Relaxed surfaces of Ti3Se4 (P63/m)

Miller indices refer to the conventional cell with roughly a = 9.9 Å, c = 3.6 Å. A slab's termination, or an adsorbate's site, needn't be the most stable one. Unless it was free, the lattice is the bulk crystal's, which may come from another functional.

A (10-10) slab (8 Se and 6 Ti atoms), relaxed in RPBE with the first 10 atoms held:
14
Lattice="3.6077 0 0 0 10.0262 0 0 0 21.8852" pbc="T T F"
Se 2.706 1.993 6.148
Se 0.902 5.051 6.147
Se 0.902 8.696 6.489
Ti 2.706 6.846 6.714
Ti 0.902 1.125 7.717
Ti 2.706 3.916 7.832
Ti 0.902 8.123 9.032
Se 2.706 6.283 9.097
Se 2.706 0.001 9.261
Se 0.902 3.001 9.526
Ti 0.902 0.766 11.076
Se 0.902 8.217 11.764
Se 2.706 1.87 12.693
Ti 2.706 9.525 12.934

A (10-10) slab (8 Se and 6 Ti atoms), relaxed in RPBE with the first 4 atoms held:
14
Lattice="3.6077 0 0 0 10.0262 0 0 0 21.8852" pbc="T T F"
Ti 2.706 9.539 6.475
Se 2.706 1.877 6.735
Se 0.902 8.216 7.625
Ti 0.902 0.757 8.36
Se 0.902 2.966 10.034
Se 2.706 9.941 10.131
Se 2.706 6.143 10.196
Ti 0.902 8.029 10.344
Ti 0.902 1.012 11.73
Ti 2.706 3.844 11.667
Ti 2.706 6.755 12.6
Se 0.902 8.593 12.885
Se 2.706 1.88 13.31
Se 0.902 5.005 13.292

A (10-10) slab with H added as an adsorbate (1 H, 16 Se and 12 Ti atoms), relaxed in RPBE with the first 20 atoms held:
29
Lattice="7.2154 0 0 0 10.0262 0 0 0 21.8852" pbc="T T F"
Se 2.706 1.993 6.148
Se 6.313 1.993 6.148
Se 0.902 5.051 6.147
Se 4.51 5.051 6.147
Se 0.902 8.696 6.489
Se 4.51 8.696 6.489
Ti 2.706 6.846 6.714
Ti 6.313 6.846 6.714
Ti 0.902 1.125 7.717
Ti 4.51 1.125 7.717
Ti 2.706 3.916 7.832
Ti 6.313 3.916 7.832
Ti 0.902 8.123 9.032
Ti 4.51 8.123 9.032
Se 2.706 6.283 9.097
Se 6.313 6.283 9.097
Se 2.706 0.001 9.261
Se 6.313 0.001 9.261
Se 0.902 3.001 9.526
Se 4.51 3.001 9.526
Ti 0.901 0.712 11.103
Ti 4.512 0.818 11.088
Se 0.902 8.16 11.656
Se 4.51 8.448 12.083
Se 2.707 1.839 12.655
Se 6.312 1.841 12.658
Ti 2.371 9.506 13.119
Ti 6.649 9.507 13.119
H 0.902 9.364 14.36

A (10-10) slab with H added as an adsorbate (1 H, 16 Se and 12 Ti atoms), relaxed in RPBE with the first 20 atoms held:
29
Lattice="7.2154 0 0 0 10.0262 0 0 0 21.8852" pbc="T T F"
Se 2.706 1.993 6.148
Se 6.313 1.993 6.148
Se 0.902 5.051 6.147
Se 4.51 5.051 6.147
Se 0.902 8.696 6.489
Se 4.51 8.696 6.489
Ti 2.706 6.846 6.714
Ti 6.313 6.846 6.714
Ti 0.902 1.125 7.717
Ti 4.51 1.125 7.717
Ti 2.706 3.916 7.832
Ti 6.313 3.916 7.832
Ti 0.902 8.123 9.032
Ti 4.51 8.123 9.032
Se 2.706 6.283 9.097
Se 6.313 6.283 9.097
Se 2.706 0.001 9.261
Se 6.313 0.001 9.261
Se 0.902 3.001 9.526
Se 4.51 3.001 9.526
Ti 0.745 0.77 11.08
Ti 4.666 0.77 11.08
Se 0.867 8.253 11.804
Se 4.545 8.253 11.804
Se 2.706 1.666 12.609
Se 6.313 1.936 12.715
Ti 6.313 9.578 13.038
Ti 2.706 9.341 13.093
H 2.706 9.015 14.823

A (10-10) slab (16 Se and 12 Ti atoms), relaxed in RPBE with the first 20 atoms held:
28
Lattice="7.2154 0 0 0 10.0262 0 0 0 21.8852" pbc="T T F"
Se 2.706 1.993 6.148
Se 6.313 1.993 6.148
Se 0.902 5.051 6.147
Se 4.51 5.051 6.147
Se 0.902 8.696 6.489
Se 4.51 8.696 6.489
Ti 2.706 6.846 6.714
Ti 6.313 6.846 6.714
Ti 0.902 1.125 7.717
Ti 4.51 1.125 7.717
Ti 2.706 3.916 7.832
Ti 6.313 3.916 7.832
Ti 0.902 8.123 9.032
Ti 4.51 8.123 9.032
Se 2.706 6.283 9.097
Se 6.313 6.283 9.097
Se 2.706 0.001 9.261
Se 6.313 0.001 9.261
Se 0.902 3.001 9.526
Se 4.51 3.001 9.526
Ti 0.902 0.726 11.106
Ti 4.51 0.805 11.073
Se 0.902 8.142 11.676
Se 4.51 8.324 11.904
Se 2.72 1.865 12.686
Se 6.3 1.865 12.687
Ti 2.504 9.518 12.975
Ti 6.516 9.518 12.975
